Relaxed structures: La2PoH4

In La2PoH4, one Po atom in 4 was replaced by Sb, I or Bi. All runs used one cell of 28 atoms, in which the atoms and the lattice relaxed.

La2PoH4 (R-3m), relaxed in HSE06:
{"group": "R-3m", "cell": {"a": 4.13, "c": 24.224}, "sites": [["H", "6c", 0, 0, 0.1367], ["H", "6c", 0, 0, 0.4355], ["La", "6c", 0, 0, 0.2373], ["Po", "3a", 0, 0, 0]]}

Sb substituting for Po in La2PoH4 (R-3m), 1 in 4, relaxed in r2SCAN:
{"group": "R-3m", "cell": {"a": 8.221, "c": 24.62}, "sites": [["H", "6c", 0, 0, 0.1378], ["H", "6c", 0, 0, 0.4358], ["H", "18h", 0.0009, 0.5005, 0.4373], ["H", "18h", 0.001, 0.5005, 0.863], ["La", "6c", 0, 0, 0.2365], ["La", "18h", 0.0022, 0.5011, 0.7636], ["Po", "9e", 0, 0.5, 0], ["Sb", "3a", 0, 0, 0]]}

Sb substituting for Po in La2PoH4 (R-3m), 1 in 4, relaxed in PBEsol:
{"group": "R-3m", "cell": {"a": 8.107, "c": 24.19}, "sites": [["H", "6c", 0, 0, 0.1368], ["H", "6c", 0, 0, 0.4357], ["H", "18h", 0.0008, 0.5004, 0.4377], ["H", "18h", 0.0009, 0.5005, 0.864], ["La", "6c", 0, 0, 0.2365], ["La", "18h", 0.0021, 0.501, 0.7636], ["Po", "9e", 0, 0.5, 0], ["Sb", "3a", 0, 0, 0]]}

Sb substituting for Po in La2PoH4 (R-3m), 1 in 4, relaxed in HSE06:
{"group": "R-3m", "cell": {"a": 8.185, "c": 24.517}, "sites": [["H", "6c", 0, 0, 0.1376], ["H", "6c", 0, 0, 0.4352], ["H", "18h", 0.0008, 0.5004, 0.4368], ["H", "18h", 0.0013, 0.5006, 0.8633], ["La", "6c", 0, 0, 0.2366], ["La", "18h", 0.0022, 0.5011, 0.7634], ["Po", "9e", 0, 0.5, 0], ["Sb", "3a", 0, 0, 0]]}

I substituting for Po in La2PoH4 (R-3m), 1 in 4, relaxed in r2SCAN:
{"group": "R-3m", "cell": {"a": 8.257, "c": 24.578}, "sites": [["H", "6c", 0, 0, 0.1366], ["H", "6c", 0, 0, 0.4319], ["H", "18h", 0.0014, 0.5007, 0.5657], ["H", "18h", 0.0017, 0.5009, 0.1368], ["I", "3a", 0, 0, 0], ["La", "6c", 0, 0, 0.2375], ["La", "18h", 0.0057, 0.5028, 0.235], ["Po", "9e", 0, 0.5, 0]]}

I substituting for Po in La2PoH4 (R-3m), 1 in 4, relaxed in PBEsol:
{"group": "R-3m", "cell": {"a": 8.144, "c": 24.1}, "sites": [["H", "6c", 0, 0, 0.1355], ["H", "6c", 0, 0, 0.4305], ["H", "18h", 0.0011, 0.5006, 0.566], ["H", "18h", 0.0013, 0.5006, 0.1358], ["I", "3a", 0, 0, 0], ["La", "6c", 0, 0, 0.2373], ["La", "18h", 0.0049, 0.5024, 0.2354], ["Po", "9e", 0, 0.5, 0]]}

I substituting for Po in La2PoH4 (R-3m), 1 in 4, relaxed in HSE06:
{"group": "R-3m", "cell": {"a": 8.22, "c": 24.463}, "sites": [["H", "6c", 0, 0, 0.1365], ["H", "6c", 0, 0, 0.43], ["H", "18h", 0.0013, 0.5006, 0.5665], ["H", "18h", 0.0016, 0.5008, 0.1365], ["I", "3a", 0, 0, 0], ["La", "6c", 0, 0, 0.2378], ["La", "18h", 0.0059, 0.5029, 0.2351], ["Po", "9e", 0, 0.5, 0]]}

Bi substituting for Po in La2PoH4 (R-3m), 1 in 4, relaxed in r2SCAN:
{"group": "R-3m", "cell": {"a": 8.229, "c": 24.704}, "sites": [["Bi", "3a", 0, 0, 0], ["H", "6c", 0, 0, 0.1381], ["H", "6c", 0, 0, 0.4364], ["H", "18h", 0.0007, 0.5003, 0.4374], ["H", "18h", 0.0009, 0.5005, 0.8631], ["La", "6c", 0, 0, 0.2367], ["La", "18h", 0.0009, 0.5005, 0.7641], ["Po", "9e", 0, 0.5, 0]]}

Bi substituting for Po in La2PoH4 (R-3m), 1 in 4, relaxed in PBEsol:
{"group": "R-3m", "cell": {"a": 8.116, "c": 24.284}, "sites": [["Bi", "3a", 0, 0, 0], ["H", "6c", 0, 0, 0.1371], ["H", "6c", 0, 0, 0.4363], ["H", "18h", 0.0006, 0.5003, 0.4376], ["H", "18h", 0.0011, 0.5005, 0.864], ["La", "6c", 0, 0, 0.2369], ["La", "18h", 0.0008, 0.5004, 0.7641], ["Po", "9e", 0, 0.5, 0]]}

Bi substituting for Po in La2PoH4 (R-3m), 1 in 4, relaxed in HSE06:
{"group": "R-3m", "cell": {"a": 8.194, "c": 24.601}, "sites": [["Bi", "3a", 0, 0, 0], ["H", "6c", 0, 0, 0.1379], ["H", "6c", 0, 0, 0.4356], ["H", "18h", 0.0006, 0.5003, 0.4368], ["H", "18h", 0.0009, 0.5004, 0.8633], ["La", "6c", 0, 0, 0.2369], ["La", "18h", 0.0009, 0.5005, 0.764], ["Po", "9e", 0, 0.5, 0]]}
